Relaxed structures from a DFT study of these cases:
- the etch step (*Ge)2(*GeF)SiF + F2(g) → (*Ge)2SiF2 + *GeF2 (F2 breaking the Si-Ge dimer bond; Ge in place of three of the site's Si neighbours) on Si(100)-(2×1), with one F on each dimer atom
- the etch step F2(g) → F (on a further Si) + F (on its neighbour Ge and a further Si), with the surface's Ge-Si parted (the first reaction of F2 near the Si-Ge dimer bond of (*Ge)2(*GeF)SiF; Ge in place of three of the site's Si neighbours) on Si(100)-(2×1), with one F on each dimer atom

They can include metastable forms and reference structures, such as a clean host or a free molecule. Learned potentials proposed many of the starting structures, and made any amorphous part.

A slab (F8Ge3H16Si53), relaxed in r2SCAN+rVV10 with the first 32 atoms held:
80
Lattice="10.8715 0 0 0 10.8715 0 0 0 22.5" pbc="T T F"
H 0.806 0.806 6.004
H 6.24 0.804 6
H 1.912 1.912 6.004
H 7.35 1.914 6
H 3.523 3.523 6.004
H 8.957 3.522 6
H 4.63 4.63 6.004
H 10.068 4.632 6
H 0.804 6.24 6
H 6.241 6.241 6.004
H 1.914 7.35 6
H 7.348 7.348 6.004
H 3.522 8.957 6
H 8.959 8.959 6.004
H 4.632 10.068 6
H 10.066 10.066 6.004
Si 0 0 6.927
Si 5.436 0 6.927
Si 2.718 2.718 6.927
Si 8.154 2.718 6.927
Si 0 5.436 6.927
Si 5.436 5.436 6.927
Si 2.718 8.154 6.927
Si 8.154 8.154 6.927
Si 4.077 1.359 8.286
Si 9.513 1.359 8.286
Si 1.359 4.077 8.286
Si 6.795 4.077 8.286
Si 4.077 6.795 8.286
Si 9.513 6.795 8.286
Si 1.359 9.513 8.286
Si 6.795 9.513 8.286
Si 8.133 0.021 9.644
Si 5.455 2.698 9.645
Si 10.853 2.738 9.641
Si 8.171 5.418 9.642
Si 2.703 5.451 9.647
Si 0.019 8.135 9.641
Si 5.416 8.172 9.641
Si 2.736 10.854 9.642
Si 1.358 1.361 10.931
Si 4.081 4.072 10.943
Si 6.792 6.796 10.931
Si 9.512 9.513 10.929
Si 6.794 1.36 11.075
Si 9.512 4.077 11.063
Si 1.359 6.794 11.063
Si 4.076 9.513 11.063
Si 10.868 0.003 12.256
Si 2.724 2.704 12.264
Si 5.45 5.429 12.263
Si 8.15 8.157 12.257
Si 10.858 5.449 12.447
Si 2.704 8.167 12.447
Si 8.163 2.718 12.461
Si 5.436 10.862 12.462
Si 9.564 1.295 13.731
Si 4 1.374 13.726
Si 6.78 4.154 13.726
Si 9.46 6.86 13.72
Si 6.859 9.462 13.731
Si 1.294 9.565 13.72
Ge 1.39 4.021 13.772
Ge 4.133 6.763 13.771
Si 2.207 0.472 14.947
Ge 4.939 3.215 14.938
Si 7.681 5.946 14.947
Si 10.369 8.656 14.928
Si 8.658 10.367 14.935
Si 0.483 2.168 14.968
Si 3.202 4.951 15.003
Si 5.986 7.67 14.968
F 2.608 0.063 16.441
F 8.091 5.546 16.441
F 10.766 8.259 16.428
F 8.273 10.753 16.44
F 0.093 2.548 16.472
F 2.817 5.337 16.502
F 5.606 8.061 16.472
F 5.404 2.751 16.555

A slab (F8Ge3H16Si53), relaxed in r2SCAN+rVV10 with the first 32 atoms held:
80
Lattice="10.8715 0 0 0 10.8715 0 0 0 25" pbc="T T F"
H 0.806 0.806 6.004
H 6.24 0.804 6
H 1.912 1.912 6.004
H 7.35 1.914 6
H 3.523 3.523 6.004
H 8.957 3.522 6
H 4.63 4.63 6.004
H 10.068 4.632 6
H 0.804 6.24 6
H 6.241 6.241 6.004
H 1.914 7.35 6
H 7.348 7.348 6.004
H 3.522 8.957 6
H 8.959 8.959 6.004
H 4.632 10.068 6
H 10.066 10.066 6.004
Si 0 0 6.927
Si 5.436 0 6.927
Si 2.718 2.718 6.927
Si 8.154 2.718 6.927
Si 0 5.436 6.927
Si 5.436 5.436 6.927
Si 2.718 8.154 6.927
Si 8.154 8.154 6.927
Si 4.077 1.359 8.286
Si 9.513 1.359 8.286
Si 1.359 4.077 8.286
Si 6.795 4.077 8.286
Si 4.077 6.795 8.286
Si 9.513 6.795 8.286
Si 1.359 9.513 8.286
Si 6.795 9.513 8.286
Si 8.133 0.021 9.644
Si 5.455 2.698 9.645
Si 10.853 2.738 9.641
Si 8.171 5.418 9.642
Si 2.703 5.451 9.647
Si 0.019 8.135 9.641
Si 5.416 8.172 9.641
Si 2.736 10.855 9.642
Si 1.358 1.361 10.931
Si 4.081 4.072 10.943
Si 6.792 6.796 10.931
Si 9.512 9.513 10.93
Si 6.794 1.36 11.074
Si 9.512 4.077 11.063
Si 1.359 6.794 11.063
Si 4.076 9.513 11.063
Si 10.868 0.003 12.257
Si 2.724 2.704 12.263
Si 5.45 5.429 12.263
Si 8.15 8.157 12.257
Si 10.858 5.449 12.447
Si 2.704 8.167 12.447
Si 8.163 2.718 12.461
Si 5.436 10.862 12.462
Si 9.564 1.295 13.731
Si 4 1.374 13.726
Si 6.78 4.154 13.726
Si 9.46 6.86 13.72
Si 6.858 9.462 13.731
Si 1.294 9.565 13.72
Ge 1.39 4.021 13.772
Ge 4.133 6.763 13.771
Si 2.208 0.472 14.947
Ge 4.939 3.215 14.938
Si 7.681 5.946 14.948
Si 10.369 8.657 14.928
Si 8.658 10.367 14.935
Si 0.483 2.168 14.968
Si 3.203 4.951 15.003
Si 5.985 7.671 14.968
F 2.608 0.063 16.441
F 8.09 5.546 16.441
F 10.765 8.26 16.428
F 8.273 10.753 16.439
F 0.093 2.546 16.472
F 2.817 5.337 16.502
F 5.605 8.061 16.472
F 5.404 2.75 16.555

A slab (F10Ge3H16Si53), relaxed in r2SCAN+rVV10 with the first 32 atoms held:
82
Lattice="10.8715 0 0 0 10.8715 0 0 0 25" pbc="T T F"
H 0.806 0.806 6.004
H 6.24 0.804 6
H 1.912 1.912 6.004
H 7.35 1.914 6
H 3.523 3.523 6.004
H 8.957 3.522 6
H 4.63 4.63 6.004
H 10.068 4.632 6
H 0.804 6.24 6
H 6.241 6.241 6.004
H 1.914 7.35 6
H 7.348 7.348 6.004
H 3.522 8.957 6
H 8.959 8.959 6.004
H 4.632 10.068 6
H 10.066 10.066 6.004
Si 0 0 6.927
Si 5.436 0 6.927
Si 2.718 2.718 6.927
Si 8.154 2.718 6.927
Si 0 5.436 6.927
Si 5.436 5.436 6.927
Si 2.718 8.154 6.927
Si 8.154 8.154 6.927
Si 4.077 1.359 8.286
Si 9.513 1.359 8.286
Si 1.359 4.077 8.286
Si 6.795 4.077 8.286
Si 4.077 6.795 8.286
Si 9.513 6.795 8.286
Si 1.359 9.513 8.286
Si 6.795 9.513 8.286
Si 8.133 0.019 9.643
Si 5.453 2.699 9.645
Si 10.852 2.743 9.641
Si 2.702 5.449 9.647
Si 8.172 5.42 9.642
Si 0.02 8.13 9.641
Si 5.419 8.171 9.641
Si 2.735 10.856 9.64
Si 1.36 1.368 10.927
Si 4.078 4.072 10.947
Si 6.797 6.796 10.936
Si 9.51 9.506 10.927
Si 6.796 1.362 11.069
Si 9.517 4.088 11.067
Si 1.354 6.784 11.067
Si 4.074 9.511 11.057
Si 10.868 0.004 12.238
Si 2.717 2.708 12.273
Si 5.449 5.43 12.263
Si 8.159 8.151 12.269
Si 2.704 8.157 12.437
Si 5.436 10.862 12.449
Si 8.163 2.728 12.452
Si 10.858 5.45 12.475
Si 9.562 1.298 13.705
Si 4.009 1.374 13.717
Si 6.784 4.159 13.724
Si 6.849 9.462 13.722
Si 1.296 9.563 13.693
Ge 1.384 4.011 13.807
Ge 4.127 6.758 13.77
Si 9.467 6.868 13.76
Si 2.226 0.449 14.926
Ge 4.949 3.21 14.936
Si 10.362 8.709 14.921
Si 8.638 10.391 14.913
Si 0.49 2.118 14.961
Si 3.213 4.945 15.015
Si 7.668 5.952 14.96
Si 5.974 7.676 14.966
F 2.62 0.032 16.419
F 8.261 10.783 16.418
F 0.091 2.367 16.494
F 2.87 5.334 16.524
F 8.03 5.546 16.464
F 5.592 8.073 16.467
F 10.768 8.446 16.453
F 5.415 2.739 16.55
F 10.852 4.71 16.825
F 0.022 6.117 16.795

A slab (F10Ge3H16Si53), relaxed in r2SCAN+rVV10 with the first 32 atoms held:
82
Lattice="10.8715 0 0 0 10.8715 0 0 0 25" pbc="T T F"
H 0.806 0.806 6.004
H 6.24 0.804 6
H 1.912 1.912 6.004
H 7.35 1.914 6
H 3.523 3.523 6.004
H 8.957 3.522 6
H 4.63 4.63 6.004
H 10.068 4.632 6
H 0.804 6.24 6
H 6.241 6.241 6.004
H 1.914 7.35 6
H 7.348 7.348 6.004
H 3.522 8.957 6
H 8.959 8.959 6.004
H 4.632 10.068 6
H 10.066 10.066 6.004
Si 0 0 6.927
Si 5.436 0 6.927
Si 2.718 2.718 6.927
Si 8.154 2.718 6.927
Si 0 5.436 6.927
Si 5.436 5.436 6.927
Si 2.718 8.154 6.927
Si 8.154 8.154 6.927
Si 4.077 1.359 8.286
Si 9.513 1.359 8.286
Si 1.359 4.077 8.286
Si 6.795 4.077 8.286
Si 4.077 6.795 8.286
Si 9.513 6.795 8.286
Si 1.359 9.513 8.286
Si 6.795 9.513 8.286
Si 8.135 0.02 9.643
Si 5.454 2.701 9.645
Si 10.854 2.735 9.641
Si 8.169 5.418 9.64
Si 2.705 5.452 9.647
Si 0.024 8.134 9.641
Si 5.41 8.174 9.641
Si 2.734 10.854 9.642
Si 1.357 1.357 10.937
Si 4.082 4.076 10.947
Si 6.785 6.794 10.927
Si 9.519 9.516 10.927
Si 6.792 1.358 11.069
Si 9.514 4.079 11.057
Si 1.37 6.799 11.067
Si 4.065 9.508 11.067
Si 8.15 8.157 12.237
Si 2.724 2.704 12.263
Si 5.445 5.436 12.274
Si 0.003 10.866 12.27
Si 8.163 2.718 12.449
Si 10.868 5.449 12.437
Si 2.704 8.167 12.476
Si 5.426 10.862 12.452
Si 9.563 1.305 13.722
Si 3.994 1.37 13.725
Si 6.78 4.144 13.717
Si 9.462 6.858 13.693
Si 6.855 9.463 13.705
Ge 1.395 4.027 13.77
Ge 4.143 6.769 13.808
Si 1.286 9.558 13.761
Ge 4.944 3.205 14.936
Si 7.704 5.927 14.925
Si 10.316 8.663 14.921
Si 8.634 10.387 14.913
Si 2.201 0.486 14.96
Si 0.477 2.18 14.966
Si 3.209 4.941 15.015
Si 6.036 7.664 14.961
F 8.122 5.533 16.418
F 8.242 10.765 16.418
F 2.607 0.125 16.464
F 0.081 2.561 16.467
F 2.82 5.283 16.524
F 5.789 8.063 16.495
F 10.577 8.257 16.453
F 5.415 2.738 16.551
F 2.036 8.134 16.789
F 3.444 8.174 16.822

A slab (F10Ge3H16Si53), relaxed in r2SCAN+rVV10 with the first 32 atoms held:
82
Lattice="10.8715 0 0 0 10.8715 0 0 0 22.5" pbc="T T F"
H 0.806 0.806 6.004
H 6.24 0.804 6
H 1.912 1.912 6.004
H 7.35 1.914 6
H 3.523 3.523 6.004
H 8.957 3.522 6
H 4.63 4.63 6.004
H 10.068 4.632 6
H 0.804 6.24 6
H 6.241 6.241 6.004
H 1.914 7.35 6
H 7.348 7.348 6.004
H 3.522 8.957 6
H 8.959 8.959 6.004
H 4.632 10.068 6
H 10.066 10.066 6.004
Si 0 0 6.927
Si 5.436 0 6.927
Si 2.718 2.718 6.927
Si 8.154 2.718 6.927
Si 0 5.436 6.927
Si 5.436 5.436 6.927
Si 2.718 8.154 6.927
Si 8.154 8.154 6.927
Si 4.077 1.359 8.286
Si 9.513 1.359 8.286
Si 1.359 4.077 8.286
Si 6.795 4.077 8.286
Si 4.077 6.795 8.286
Si 9.513 6.795 8.286
Si 1.359 9.513 8.286
Si 6.795 9.513 8.286
Si 5.46 2.693 9.645
Si 10.865 2.732 9.638
Si 8.159 5.422 9.638
Si 2.698 5.455 9.647
Si 0.016 8.137 9.645
Si 5.422 8.161 9.639
Si 2.732 10.866 9.638
Si 8.134 0.02 9.651
Si 4.082 4.071 10.932
Si 9.512 9.514 10.943
Si 1.371 1.371 10.955
Si 9.511 4.076 11.028
Si 6.782 6.783 10.955
Si 4.077 9.515 11.029
Si 6.793 1.361 11.084
Si 1.357 6.797 11.069
Si 0.005 0.008 12.269
Si 2.747 2.733 12.288
Si 5.421 5.407 12.287
Si 8.145 8.149 12.269
Si 8.19 2.725 12.445
Si 10.834 5.437 12.424
Si 2.717 8.191 12.425
Si 5.428 10.836 12.446
Si 3.963 1.324 13.712
Si 9.559 1.29 13.739
Si 6.831 4.19 13.71
Si 9.471 6.859 13.726
Si 6.863 9.466 13.739
Si 1.294 9.555 13.726
Ge 1.357 4.006 13.754
Ge 4.147 6.796 13.755
Si 10.359 8.666 14.928
Si 8.662 10.363 14.941
Si 2.182 0.457 14.974
Si 0.466 2.164 14.985
Ge 5.555 2.6 14.956
Si 2.612 5.54 15.047
Si 7.697 5.971 14.974
Si 5.989 7.687 14.985
F 6.778 1.374 15.297
F 1.557 6.596 15.612
F 3.283 4.867 16.31
F 2.613 0.055 16.46
F 0.082 2.575 16.48
F 8.099 5.539 16.459
F 5.579 8.071 16.481
F 10.659 8.366 16.469
F 8.415 10.611 16.498
F 5.137 3.025 16.569
